Relaxed structures: 6H SiC(10-10) on I-42d CuAlS2(101)

2 cells of SiC(10-10) on 3 of CuAlS2(101), with [1-210] along [11-1]; the film is strained by +4.4% and −4.3% in the plane and −0.4% along its normal. The learned potential PET-MAD placed the film on the substrate, for up to three pairs of terminations. DFT then relaxed up to 6 Å on each side of the interface, with the rest of the substrate held and the rest of the film rigid, and the same atoms of each slab alone.

The interface (24 Al, 84 C, 24 Cu, 48 S and 84 Si atoms), relaxed in r2SCAN+rVV10:
264
Lattice="-2.6386 5.8518 0 -13.193 -5.8518 0 0 0 50.4" pbc="T T F"
S -11.865 -4.226 6.674
S -9.227 1.626 6.674
S -3.95 1.626 6.674
S -11.886 -0.674 7.606
S -6.609 -0.674 7.606
S -3.97 5.178 7.606
Al -10.968 -2.648 7.832
Al -8.329 3.203 7.832
Al -3.052 3.203 7.832
Al -13.182 -4.879 8.312
Al -10.543 0.973 8.312
Al -5.266 0.973 8.312
S -14.42 -3.061 9.015
S -9.143 -3.061 9.015
S -6.504 2.791 9.015
Cu -13.037 -1.278 9.474
Cu -7.759 -1.278 9.474
Cu -5.121 4.574 9.474
S -14.541 0.417 10.128
S -9.264 0.417 10.128
S -3.987 0.417 10.128
Cu -10.596 -3.644 10.678
Cu -7.958 2.208 10.678
Cu -2.68 2.208 10.678
S -11.861 -1.848 11.354
S -6.584 -1.848 11.354
S -3.945 4.004 11.354
Al -10.554 -0.097 11.902
Al -5.277 -0.097 11.902
Al -2.639 5.755 11.902
S -11.839 1.663 12.491
S -6.562 1.664 12.491
S -1.285 1.664 12.491
Al -13.193 -2.428 13.08
Al -7.916 -2.428 13.08
Al -5.277 3.424 13.08
S -14.512 -0.683 13.637
S -9.235 -0.683 13.637
S -3.958 -0.683 13.637
Cu -13.193 1.093 14.257
Cu -7.916 1.093 14.257
Cu -2.639 1.093 14.257
S -11.908 -2.999 14.846
S -9.27 2.853 14.846
S -3.993 2.853 14.846
Cu -10.554 -1.238 15.435
Cu -5.277 -1.238 15.435
Cu -2.639 4.614 15.435
S -11.874 0.538 16.055
S -6.596 0.538 16.055
S -1.319 0.538 16.055
Al -13.193 -3.569 16.613
Al -10.554 2.283 16.613
Al -5.277 2.283 16.613
S -14.477 -1.809 17.201
S -9.2 -1.809 17.201
S -6.562 4.043 17.201
Al -13.193 -0.048 17.79
Al -7.916 -0.048 17.79
Al -2.639 -0.048 17.79
S -11.874 -4.156 18.348
S -9.235 1.696 18.348
S -3.958 1.696 18.348
Cu -10.554 -2.38 18.968
Cu -7.916 3.472 18.968
Cu -2.639 3.472 18.968
S -11.895 -0.593 19.525
S -6.537 -0.54 19.499
S -4.078 5.134 19.612
Cu -13.361 -4.735 19.98
Cu -10.53 1.148 20.152
Cu -5.052 1.128 20.36
S -9.179 -2.879 20.602
S -1.362 2.892 20.792
S -6.508 2.859 20.91
Al -13.292 -1.142 21.195
Al -7.898 -1.101 21.189
Al -5.176 4.57 21.573
S -14.735 0.467 21.766
S -9.147 0.643 21.901
Al -10.793 -3.574 22.025
S -3.72 0.519 22.203
Al -2.394 2.257 22.726
Al -7.923 2.443 22.651
S -11.844 -1.76 22.822
S -6.43 -1.451 22.815
S -12.079 1.462 23.508
S -3.829 3.869 23.451
Cu -10.233 -0.267 23.698
Cu -7.822 -2.706 23.875
Cu -15.402 -0.263 24.048
Cu -13.699 -1.887 24.14
Cu -6.404 0.006 24.515
S -0.889 1.638 24.48
S -6.882 2.239 24.672
Cu -4.501 2.63 25.474
Si -9.754 -3.902 25.591
C -9.505 -0.224 25.614
Si -11.122 -0.94 25.729
C -8.15 -3.119 25.765
Si -14.172 -0.527 26.146
C -11.167 -2.753 26.226
Si -12.889 -3.47 26.327
Si -9.56 1.515 26.339
C -7.818 2.244 26.295
Si -8.211 -1.405 26.382
C -6.549 -0.651 26.379
C -12.457 0.22 26.353
C -12.732 -5.17 27.112
C -14.046 -2.208 27.109
Si -5.322 -1.83 27.076
Si -6.668 0.986 27.187
C -4.998 1.827 27.236
C -3.619 -1.108 27.25
Si -1.251 -0.046 27.335
Si -2.56 2.904 27.251
Si -10.517 -2.433 28.119
Si -11.826 0.5 28.125
Si -3.919 0.516 28.064
C -2.265 1.284 28.105
Si -5.257 3.464 28.109
C -3.575 4.179 28.136
C -8.847 -1.658 28.172
C -10.119 1.243 28.155
Si -12.102 -4.887 28.947
C -5.928 -2.157 28.93
Si -13.43 -1.946 28.945
C -10.412 -4.137 28.958
Si -7.628 -2.896 28.976
C -11.734 -1.214 28.958
Si -8.96 0.026 29.017
C -7.268 0.786 28.987
C -13.243 -3.627 29.83
C -14.564 -0.703 29.837
Si -6.115 -0.475 29.838
C -4.445 0.291 29.863
Si -1.731 1.496 29.875
Si -7.444 2.464 29.85
C -5.763 3.205 29.89
Si -3.046 4.411 29.891
Si -3.276 -0.95 30.712
C -1.585 -0.201 30.703
Si -4.595 1.97 30.717
C -2.903 2.719 30.711
Si -9.858 -3.881 30.771
C -8.167 -3.135 30.783
Si -11.18 -0.962 30.773
C -9.495 -0.21 30.807
Si -12.724 -3.396 31.634
C -6.641 -0.697 31.647
Si -14.043 -0.47 31.634
C -7.96 2.229 31.647
C -11.04 -2.652 31.651
Si -8.324 -1.446 31.663
C -12.36 0.274 31.651
Si -9.643 1.48 31.663
C -12.578 -5.088 32.498
C -13.897 -2.162 32.498
Si -5.468 -1.93 32.511
C -3.785 -1.186 32.494
Si -1.069 0.017 32.481
Si -6.787 0.996 32.511
C -5.105 1.74 32.494
Si -2.389 2.943 32.481
C -2.238 1.253 33.343
C -3.557 4.179 33.343
Si -10.52 -2.42 33.441
Si -11.839 0.506 33.441
Si -3.926 0.509 33.356
Si -5.245 3.435 33.356
C -8.832 -1.675 33.454
C -10.152 1.252 33.454
Si -12.064 -4.859 34.287
C -10.381 -4.115 34.304
Si -7.664 -2.909 34.316
C -5.982 -2.16 34.3
Si -13.383 -1.933 34.287
C -11.7 -1.189 34.304
Si -8.984 0.017 34.316
C -7.301 0.766 34.3
C -4.445 0.277 35.147
Si -1.729 1.48 35.134
C -5.764 3.203 35.147
Si -3.048 4.406 35.134
C -13.238 -3.625 35.151
C -14.557 -0.699 35.151
Si -6.128 -0.467 35.164
Si -7.447 2.458 35.164
Si -3.266 -0.954 36.009
C -1.578 -0.21 35.996
Si -4.586 1.972 36.009
C -2.897 2.716 35.996
Si -9.86 -3.883 36.093
C -8.173 -3.137 36.107
Si -11.18 -0.957 36.093
C -9.492 -0.212 36.107
Si -12.724 -3.396 36.94
Si -14.043 -0.47 36.94
C -11.04 -2.652 36.956
Si -8.324 -1.446 36.969
C -6.641 -0.697 36.953
C -12.36 0.274 36.956
Si -9.643 1.48 36.969
C -7.96 2.229 36.953
C -12.578 -5.088 37.804
C -13.897 -2.162 37.804
Si -5.468 -1.93 37.817
C -3.785 -1.186 37.799
Si -1.069 0.017 37.787
Si -6.787 0.996 37.817
C -5.105 1.74 37.799
Si -2.389 2.943 37.787
Si -10.533 -2.426 38.716
C -8.834 -1.672 38.73
Si -11.853 0.5 38.716
Si -3.917 0.513 38.68
C -10.153 1.254 38.73
C -2.232 1.256 38.674
Si -5.236 3.439 38.68
C -3.552 4.182 38.674
C -10.383 -4.117 39.531
Si -7.675 -2.912 39.545
C -11.702 -1.191 39.531
Si -8.994 0.014 39.545
Si -12.061 -4.859 39.616
C -5.994 -2.166 39.626
Si -13.38 -1.933 39.616
C -7.314 0.76 39.626
C -13.163 -3.593 40.506
C -14.483 -0.667 40.506
Si -6.183 -0.493 40.486
C -4.495 0.253 40.53
Si -1.668 1.509 40.487
Si -7.503 2.433 40.486
C -5.815 3.179 40.53
Si -2.987 4.435 40.487
Si -9.885 -3.897 41.296
C -8.212 -3.148 41.271
Si -11.205 -0.971 41.296
Si -3.235 -0.942 41.324
C -9.531 -0.223 41.271
C -1.565 -0.203 41.312
Si -4.554 1.984 41.324
C -2.885 2.723 41.312
Si -8.752 -1.633 42.139
Si -10.072 1.293 42.139
C -10.77 -2.535 42.202
C -12.089 0.391 42.202
Si -12.498 -3.294 42.489
C -6.949 -0.836 42.47
Si -13.818 -0.368 42.489
C -8.268 2.09 42.47
Si -5.596 -1.988 42.941
Si -6.916 0.938 42.941
C -12.482 -5.045 43.033
C -13.801 -2.119 43.033
C -3.958 -1.267 43.23
Si -0.945 0.074 43.181
C -5.277 1.659 43.23
Si -2.264 3 43.181
Si -3.854 0.538 43.773
C -2.288 1.232 43.756
Si -5.173 3.464 43.773
C -3.607 4.158 43.756

The strained slab of 6H SiC(10-10) alone (84 C and 84 Si atoms), relaxed in r2SCAN+rVV10:
168
Lattice="-2.6386 5.8518 0 -13.193 -5.8518 0 0 0 32" pbc="T T F"
Si -9.795 -3.848 6.92
C -8.225 -3.152 6.947
Si -11.115 -0.922 6.92
C -9.544 -0.227 6.947
C -11.201 -2.718 7.495
Si -8.197 -1.382 7.544
C -12.52 0.208 7.496
Si -9.516 1.544 7.544
Si -12.871 -3.456 7.729
C -6.538 -0.65 7.665
Si -14.191 -0.53 7.725
C -7.858 2.276 7.665
C -12.863 -5.21 8.312
C -14.182 -2.284 8.312
Si -5.279 -1.845 8.269
Si -6.599 1.081 8.269
C -3.539 -1.076 8.539
C -4.859 1.85 8.539
Si -1.462 -0.149 8.603
Si -2.781 2.777 8.604
Si -10.505 -2.406 9.363
C -8.831 -1.664 9.396
Si -11.825 0.519 9.363
Si -3.94 0.503 9.417
C -10.15 1.262 9.396
Si -5.26 3.429 9.417
C -2.273 1.246 9.463
C -3.593 4.172 9.463
Si -12.132 -4.884 10.22
C -10.443 -4.136 10.184
Si -7.619 -2.881 10.228
C -5.923 -2.13 10.21
Si -13.452 -1.959 10.22
C -11.763 -1.21 10.184
Si -8.938 0.045 10.227
C -7.243 0.796 10.21
C -13.261 -3.631 11.109
C -14.581 -0.705 11.109
Si -6.139 -0.469 11.103
Si -7.458 2.457 11.103
C -4.461 0.273 11.183
Si -1.746 1.48 11.187
C -5.78 3.199 11.183
Si -3.065 4.405 11.187
Si -9.869 -3.881 12.03
C -8.18 -3.133 12.044
Si -11.188 -0.955 12.03
Si -3.29 -0.961 12.001
C -9.499 -0.207 12.044
C -1.595 -0.211 12
Si -4.609 1.965 12.001
C -2.915 2.715 12
Si -12.736 -3.396 12.909
C -11.053 -2.652 12.925
Si -8.337 -1.447 12.938
C -6.654 -0.697 12.922
Si -14.056 -0.471 12.909
C -12.373 0.274 12.925
Si -9.656 1.479 12.938
C -7.973 2.229 12.922
C -12.591 -5.088 13.773
C -13.91 -2.163 13.773
Si -5.481 -1.931 13.786
C -3.798 -1.186 13.768
Si -1.082 0.017 13.756
Si -6.8 0.995 13.786
C -5.118 1.74 13.768
Si -2.401 2.943 13.756
Si -3.939 0.509 14.631
C -2.251 1.253 14.617
Si -5.258 3.435 14.631
C -3.57 4.179 14.617
Si -10.533 -2.42 14.715
C -8.845 -1.675 14.728
Si -11.852 0.506 14.715
C -10.165 1.251 14.728
Si -12.077 -4.859 15.562
C -10.394 -4.115 15.578
Si -7.677 -2.91 15.591
C -5.994 -2.16 15.575
Si -13.396 -1.934 15.562
C -11.713 -1.189 15.578
Si -8.996 0.016 15.591
C -7.314 0.766 15.575
C -13.251 -3.625 16.426
C -14.57 -0.699 16.426
Si -6.141 -0.468 16.438
C -4.458 0.277 16.421
Si -1.742 1.48 16.409
Si -7.46 2.458 16.438
C -5.777 3.203 16.421
Si -3.061 4.406 16.409
Si -3.279 -0.954 17.284
C -1.591 -0.21 17.27
Si -4.598 1.972 17.284
C -2.91 2.716 17.27
Si -9.873 -3.883 17.368
C -8.185 -3.138 17.381
Si -11.193 -0.957 17.368
C -9.505 -0.212 17.381
Si -12.736 -3.396 18.215
C -11.053 -2.652 18.231
Si -8.337 -1.447 18.244
C -6.654 -0.697 18.228
Si -14.056 -0.471 18.215
C -12.373 0.274 18.231
Si -9.656 1.479 18.244
C -7.973 2.229 18.228
C -12.591 -5.088 19.079
C -13.91 -2.163 19.079
Si -5.481 -1.931 19.091
C -3.798 -1.186 19.074
Si -1.082 0.017 19.061
Si -6.8 0.995 19.091
C -5.118 1.74 19.074
Si -2.401 2.943 19.061
C -2.245 1.256 19.948
C -3.565 4.182 19.948
Si -10.546 -2.426 19.991
C -8.846 -1.673 20.005
Si -11.866 0.5 19.991
Si -3.929 0.512 19.955
C -10.166 1.253 20.005
Si -5.249 3.438 19.955
C -10.396 -4.117 20.806
Si -7.688 -2.912 20.82
C -11.715 -1.191 20.806
Si -9.007 0.014 20.82
Si -12.073 -4.859 20.891
C -6.007 -2.167 20.901
Si -13.393 -1.933 20.891
C -7.327 0.759 20.901
C -13.176 -3.594 21.781
C -14.495 -0.668 21.781
Si -6.196 -0.494 21.761
C -4.508 0.253 21.805
Si -1.681 1.508 21.761
Si -7.515 2.432 21.761
C -5.828 3.179 21.805
Si -3 4.434 21.761
C -8.225 -3.149 22.546
C -9.544 -0.223 22.546
Si -9.898 -3.897 22.571
Si -11.217 -0.971 22.571
Si -3.248 -0.942 22.599
C -1.578 -0.203 22.587
Si -4.567 1.984 22.599
C -2.897 2.723 22.587
Si -8.765 -1.633 23.414
Si -10.084 1.293 23.414
C -10.783 -2.535 23.477
C -12.102 0.391 23.477
C -6.962 -0.836 23.745
C -8.281 2.09 23.745
Si -12.511 -3.295 23.763
Si -13.831 -0.369 23.763
Si -5.609 -1.989 24.216
Si -6.929 0.937 24.216
C -12.494 -5.045 24.308
C -13.814 -2.119 24.308
C -3.971 -1.267 24.505
Si -0.957 0.074 24.455
C -5.29 1.659 24.505
Si -2.277 3 24.455
Si -3.866 0.538 25.048
C -2.301 1.231 25.031
Si -5.186 3.464 25.048
C -3.62 4.157 25.031

The interface (24 Al, 84 C, 24 Cu, 48 S and 84 Si atoms), relaxed in r2SCAN+rVV10:
264
Lattice="-2.6386 5.8518 0 -13.193 -5.8518 0 0 0 50.4" pbc="T T F"
S -11.865 -4.226 6.812
S -9.227 1.626 6.812
S -3.95 1.626 6.812
S -11.886 -0.674 7.744
S -6.609 -0.674 7.744
S -3.97 5.178 7.744
Al -10.968 -2.648 7.97
Al -8.329 3.203 7.97
Al -3.052 3.203 7.97
Al -13.182 -4.879 8.45
Al -10.543 0.973 8.45
Al -5.266 0.973 8.45
S -14.42 -3.061 9.154
S -9.143 -3.061 9.154
S -6.504 2.791 9.154
Cu -13.037 -1.278 9.613
Cu -7.759 -1.278 9.613
Cu -5.121 4.574 9.613
S -14.541 0.417 10.267
S -9.264 0.417 10.267
S -3.987 0.417 10.267
Cu -10.596 -3.644 10.816
Cu -7.958 2.208 10.816
Cu -2.68 2.208 10.816
S -11.861 -1.848 11.493
S -6.584 -1.848 11.493
S -3.945 4.004 11.493
Al -10.554 -0.097 12.041
Al -5.277 -0.097 12.041
Al -2.639 5.755 12.041
S -11.839 1.663 12.63
S -6.562 1.664 12.63
S -1.285 1.664 12.63
Al -13.193 -2.428 13.219
Al -7.916 -2.428 13.219
Al -5.277 3.424 13.219
S -14.512 -0.683 13.776
S -9.235 -0.683 13.776
S -3.958 -0.683 13.776
Cu -13.193 1.093 14.396
Cu -7.916 1.093 14.396
Cu -2.639 1.093 14.396
S -11.908 -2.999 14.985
S -9.27 2.853 14.985
S -3.993 2.853 14.985
Cu -10.554 -1.238 15.574
Cu -5.277 -1.238 15.574
Cu -2.639 4.614 15.574
S -11.874 0.538 16.194
S -6.596 0.538 16.194
S -1.319 0.538 16.194
Al -13.193 -3.569 16.751
Al -10.554 2.283 16.751
Al -5.277 2.283 16.751
S -14.477 -1.809 17.34
S -9.2 -1.809 17.34
S -6.562 4.043 17.34
Al -13.193 -0.048 17.929
Al -7.916 -0.048 17.929
Al -2.639 -0.048 17.929
S -11.874 -4.156 18.487
S -9.235 1.696 18.487
S -3.958 1.696 18.487
Cu -10.554 -2.38 19.106
Cu -7.916 3.472 19.106
Cu -2.639 3.472 19.106
S -6.568 -0.562 19.628
S -11.919 -0.631 19.694
S -3.998 5.238 19.705
Cu -13.22 -4.693 20.27
Cu -10.479 1.056 20.322
Cu -5.101 1.087 20.402
S -9.179 -2.981 20.76
S -6.446 2.899 20.845
S -1.343 2.907 20.984
Al -7.893 -1.224 21.311
Al -13.257 -1.125 21.45
Al -2.604 -1.14 21.52
S -11.963 -5.302 22.08
S -9.153 0.486 22.115
S -3.9 0.536 22.285
Al -10.664 -3.517 22.357
Al -7.827 2.279 22.505
S -6.323 -1.667 22.796
Al -2.574 2.278 22.813
S -11.799 -1.709 23.104
S -3.794 4.16 23.243
S -9.307 -4.073 24.009
Cu -10.256 -0.136 24.222
Cu -7.607 -2.612 24.253
S -6.581 2.081 24.428
Cu -13.529 -2.268 24.583
S -1.421 1.673 24.692
Cu -2.57 5.554 24.735
Cu -4.959 3.683 25.072
Cu -5 0.351 25.153
Si -10.416 -4.112 25.935
C -9.087 0.212 25.88
C -14.353 0.34 25.981
Si -7.31 0.693 25.995
Si -6.205 -1.516 26.128
C -13.548 -1.019 26.09
Si -11.739 -0.875 26.111
C -7.606 -2.614 26.155
C -10.627 -2.308 26.7
Si -8.926 -1.479 26.764
C -3.938 0.724 26.829
Si -2.288 1.478 26.817
C -11.759 0.811 26.903
Si -10.093 1.527 26.851
Si -3.599 4.418 26.937
C -5.218 3.669 27.008
Si -12.514 -4.99 27.701
Si -13.885 -1.882 27.716
Si -3.759 -0.929 27.727
C -1.069 0.288 27.692
C -6.811 1.224 27.722
Si -5.098 1.946 27.71
C -2.356 3.178 27.66
C -5.421 -1.686 27.787
C -12.72 -3.212 28.511
Si -11.054 -2.465 28.564
C -8.367 -1.227 28.586
Si -6.678 -0.47 28.631
Si -12.36 0.493 28.642
C -9.614 1.705 28.64
Si -7.953 2.463 28.618
C -14.037 -0.269 28.705
C -11.186 -0.762 29.435
C -9.872 -3.661 29.452
Si -8.184 -2.915 29.461
C -3.27 -0.723 29.548
Si -9.505 0.004 29.469
Si -1.596 0.026 29.522
C -4.596 2.179 29.53
Si -2.914 2.933 29.502
Si -13.235 -3.408 30.354
Si -14.563 -0.484 30.431
C -6.131 -0.248 30.4
Si -4.44 0.5 30.408
C -1.728 1.716 30.384
C -7.432 2.681 30.401
Si -5.754 3.431 30.405
C -3.054 4.629 30.381
Si -10.382 -3.892 31.234
C -7.666 -2.689 31.246
Si -11.701 -0.966 31.234
C -8.985 0.237 31.246
C -12.066 -4.639 31.251
Si -5.983 -1.944 31.264
C -13.385 -1.713 31.251
Si -7.302 0.982 31.264
C -10.533 -2.202 32.096
Si -8.845 -1.458 32.109
C -11.852 0.724 32.096
Si -10.164 1.468 32.109
C -3.938 0.726 32.206
Si -2.251 1.471 32.193
C -5.258 3.652 32.206
Si -3.57 4.397 32.193
Si -12.58 -4.867 33.04
Si -13.899 -1.942 33.04
C -5.47 -1.715 33.053
Si -3.787 -0.966 33.069
C -1.071 0.24 33.056
C -6.789 1.211 33.053
Si -5.106 1.96 33.069
C -2.39 3.166 33.056
C -12.726 -3.176 33.904
Si -11.042 -2.429 33.887
C -8.325 -1.226 33.899
Si -6.643 -0.481 33.916
C -14.045 -0.25 33.904
Si -12.361 0.497 33.887
C -9.645 1.7 33.899
Si -7.962 2.445 33.916
C -9.873 -3.665 34.748
C -11.192 -0.739 34.748
Si -8.185 -2.921 34.762
Si -9.504 0.005 34.762
Si -1.591 0.008 34.846
Si -2.91 2.934 34.846
C -3.279 -0.737 34.859
C -4.598 2.189 34.859
Si -13.24 -3.405 35.693
Si -14.559 -0.479 35.693
C -6.129 -0.252 35.706
Si -4.447 0.497 35.722
C -1.73 1.703 35.709
C -7.449 2.674 35.706
Si -5.766 3.423 35.722
C -3.05 4.629 35.709
Si -10.382 -3.892 36.54
Si -11.701 -0.966 36.54
C -12.066 -4.639 36.557
C -7.666 -2.689 36.552
Si -5.983 -1.944 36.569
C -13.385 -1.713 36.557
C -8.985 0.237 36.552
Si -7.302 0.982 36.569
C -10.533 -2.202 37.401
Si -8.845 -1.458 37.415
C -11.852 0.724 37.401
Si -10.164 1.468 37.415
C -3.938 0.726 37.512
Si -2.251 1.471 37.499
C -5.258 3.652 37.512
Si -3.57 4.397 37.499
Si -12.58 -4.867 38.346
Si -13.899 -1.942 38.346
C -5.47 -1.715 38.359
Si -3.787 -0.966 38.374
C -1.071 0.24 38.362
C -6.789 1.211 38.359
Si -5.106 1.96 38.374
C -2.39 3.166 38.362
C -12.73 -3.177 39.2
Si -11.044 -2.431 39.189
C -8.317 -1.221 39.202
Si -6.633 -0.477 39.225
C -14.049 -0.251 39.2
Si -12.364 0.495 39.189
C -9.636 1.705 39.202
Si -7.953 2.449 39.225
C -9.878 -3.668 40.022
Si -8.204 -2.927 40.027
C -11.197 -0.742 40.022
Si -9.523 -0.001 40.027
C -3.269 -0.736 40.175
Si -1.576 0.015 40.168
C -4.588 2.19 40.175
Si -2.896 2.941 40.168
Si -13.246 -3.405 40.992
Si -14.565 -0.479 40.992
C -6.121 -0.248 41.007
Si -4.442 0.497 41.014
C -1.734 1.703 41.019
C -7.441 2.678 41.007
Si -5.762 3.423 41.014
C -3.054 4.629 41.019
C -12.046 -4.627 41.819
C -7.626 -2.667 41.847
C -13.365 -1.701 41.819
C -8.945 0.259 41.847
Si -10.372 -3.889 41.875
Si -5.949 -1.928 41.918
Si -11.691 -0.964 41.875
Si -7.268 0.998 41.918
Si -8.934 -1.495 42.459
Si -10.253 1.431 42.459
C -10.498 -2.187 42.563
C -11.817 0.739 42.563
C -3.89 0.742 42.861
Si -2.185 1.503 42.895
C -5.209 3.668 42.861
Si -3.505 4.429 42.895
Si -3.91 -1.029 43.448
Si -5.23 1.897 43.448
Si -12.568 -4.845 43.638
Si -13.887 -1.92 43.638
C -0.999 0.278 43.561
C -2.319 3.204 43.561
C -5.486 -1.73 43.666
C -6.805 1.196 43.666

The strained slab of 6H SiC(10-10) alone (84 C and 84 Si atoms), relaxed in r2SCAN+rVV10:
168
Lattice="-2.6386 5.8518 0 -13.193 -5.8518 0 0 0 30.72" pbc="T T F"
C -7.571 -2.631 6.476
C -8.889 0.299 6.475
C -13.639 -0.893 6.63
C -14.258 0.473 6.63
Si -10.418 -4.039 6.688
Si -6.215 -1.546 6.689
Si -11.841 -0.886 6.691
Si -7.176 0.58 6.693
C -10.592 -2.221 7.214
Si -8.839 -1.44 7.159
C -11.64 0.827 7.325
Si -9.986 1.562 7.275
C -5.204 3.681 7.546
C -3.875 0.76 7.551
Si -2.309 1.455 7.667
Si -3.641 4.376 7.658
Si -12.48 -4.926 8.24
Si -13.882 -1.821 8.242
C -5.397 -1.689 8.325
Si -3.734 -0.936 8.27
C -1.001 0.278 8.276
C -6.731 1.271 8.331
Si -5.053 1.992 8.272
C -2.326 3.21 8.278
C -12.696 -3.156 9.036
Si -11.019 -2.411 9.103
C -8.337 -1.219 9.081
Si -12.321 0.523 9.145
C -9.594 1.734 9.135
Si -6.646 -0.47 9.182
C -14.005 -0.225 9.243
Si -7.928 2.474 9.17
C -9.842 -3.634 9.975
Si -8.149 -2.889 9.982
C -11.156 -0.722 9.975
Si -9.466 0.03 9.982
C -3.25 -0.719 10.113
Si -1.577 0.023 10.113
C -4.569 2.207 10.114
Si -2.897 2.949 10.114
Si -13.202 -3.379 10.892
C -6.106 -0.232 10.949
C -1.69 1.73 10.939
C -3.014 4.654 10.947
Si -14.523 -0.454 10.974
Si -4.416 0.518 10.959
C -7.414 2.7 10.952
Si -5.735 3.445 10.965
C -12.038 -4.617 11.796
Si -10.354 -3.87 11.778
C -7.638 -2.667 11.791
Si -5.955 -1.922 11.808
C -13.358 -1.691 11.796
Si -11.674 -0.944 11.778
C -8.957 0.259 11.791
Si -7.275 1.004 11.808
C -10.505 -2.18 12.64
C -11.824 0.746 12.64
Si -8.817 -1.436 12.654
Si -10.136 1.49 12.654
Si -2.223 1.493 12.738
Si -3.542 4.419 12.738
C -3.91 0.748 12.751
C -5.23 3.674 12.751
Si -12.552 -4.846 13.585
Si -13.872 -1.92 13.585
C -5.442 -1.693 13.597
Si -3.759 -0.944 13.613
C -1.043 0.262 13.601
C -6.761 1.233 13.597
Si -5.079 1.982 13.613
C -2.362 3.188 13.601
C -12.698 -3.154 14.449
Si -11.014 -2.407 14.431
C -8.298 -1.204 14.444
C -14.017 -0.228 14.449
Si -12.333 0.519 14.431
C -9.617 1.722 14.444
Si -6.615 -0.459 14.461
Si -7.934 2.467 14.461
C -9.845 -3.643 15.293
Si -8.157 -2.899 15.307
C -11.165 -0.717 15.293
Si -9.476 0.027 15.307
C -3.251 -0.715 15.404
Si -1.563 0.03 15.391
C -4.57 2.211 15.404
Si -2.882 2.956 15.391
Si -13.212 -3.382 16.238
Si -14.531 -0.457 16.238
C -6.102 -0.23 16.25
Si -4.419 0.519 16.266
C -1.702 1.725 16.254
C -7.421 2.696 16.25
Si -5.738 3.445 16.266
C -3.022 4.651 16.254
C -12.038 -4.617 17.102
Si -10.354 -3.87 17.084
C -7.638 -2.667 17.097
Si -5.955 -1.922 17.114
C -13.358 -1.691 17.102
Si -11.674 -0.944 17.084
C -8.957 0.259 17.097
Si -7.275 1.004 17.114
C -10.505 -2.18 17.946
C -11.824 0.746 17.946
Si -8.817 -1.436 17.96
Si -10.136 1.49 17.96
Si -2.223 1.493 18.044
Si -3.542 4.419 18.044
C -3.91 0.748 18.057
C -5.23 3.674 18.057
Si -12.552 -4.846 18.891
Si -13.872 -1.92 18.891
C -5.442 -1.693 18.903
Si -3.759 -0.944 18.919
C -1.043 0.262 18.907
C -6.761 1.233 18.903
Si -5.079 1.982 18.919
C -2.362 3.188 18.907
C -12.702 -3.155 19.744
Si -11.017 -2.409 19.734
C -8.289 -1.199 19.747
C -14.021 -0.229 19.744
Si -12.336 0.517 19.734
C -9.608 1.727 19.747
Si -6.606 -0.455 19.77
Si -7.925 2.471 19.77
C -9.85 -3.646 20.566
Si -8.176 -2.905 20.572
C -11.169 -0.72 20.566
Si -9.496 0.02 20.572
C -3.241 -0.714 20.719
Si -1.548 0.037 20.712
C -4.561 2.212 20.719
Si -2.868 2.963 20.712
Si -13.218 -3.383 21.537
Si -14.537 -0.457 21.537
C -6.094 -0.226 21.552
Si -4.415 0.519 21.558
C -1.707 1.725 21.564
C -7.413 2.7 21.552
Si -5.734 3.445 21.558
C -3.026 4.651 21.564
C -12.018 -4.605 22.363
Si -10.344 -3.867 22.419
C -7.598 -2.645 22.392
C -13.338 -1.679 22.363
Si -11.664 -0.941 22.419
C -8.918 0.281 22.392
Si -5.921 -1.906 22.463
Si -7.24 1.02 22.463
Si -8.906 -1.473 23.003
Si -10.225 1.453 23.003
C -10.47 -2.165 23.107
C -11.79 0.761 23.107
C -3.862 0.764 23.406
Si -2.157 1.525 23.44
C -5.181 3.69 23.406
Si -3.477 4.451 23.44
Si -3.883 -1.007 23.992
Si -5.202 1.919 23.992
C -0.972 0.3 24.105
C -2.291 3.226 24.105
Si -12.54 -4.823 24.183
Si -13.859 -1.898 24.183
C -5.458 -1.708 24.211
C -6.777 1.218 24.211
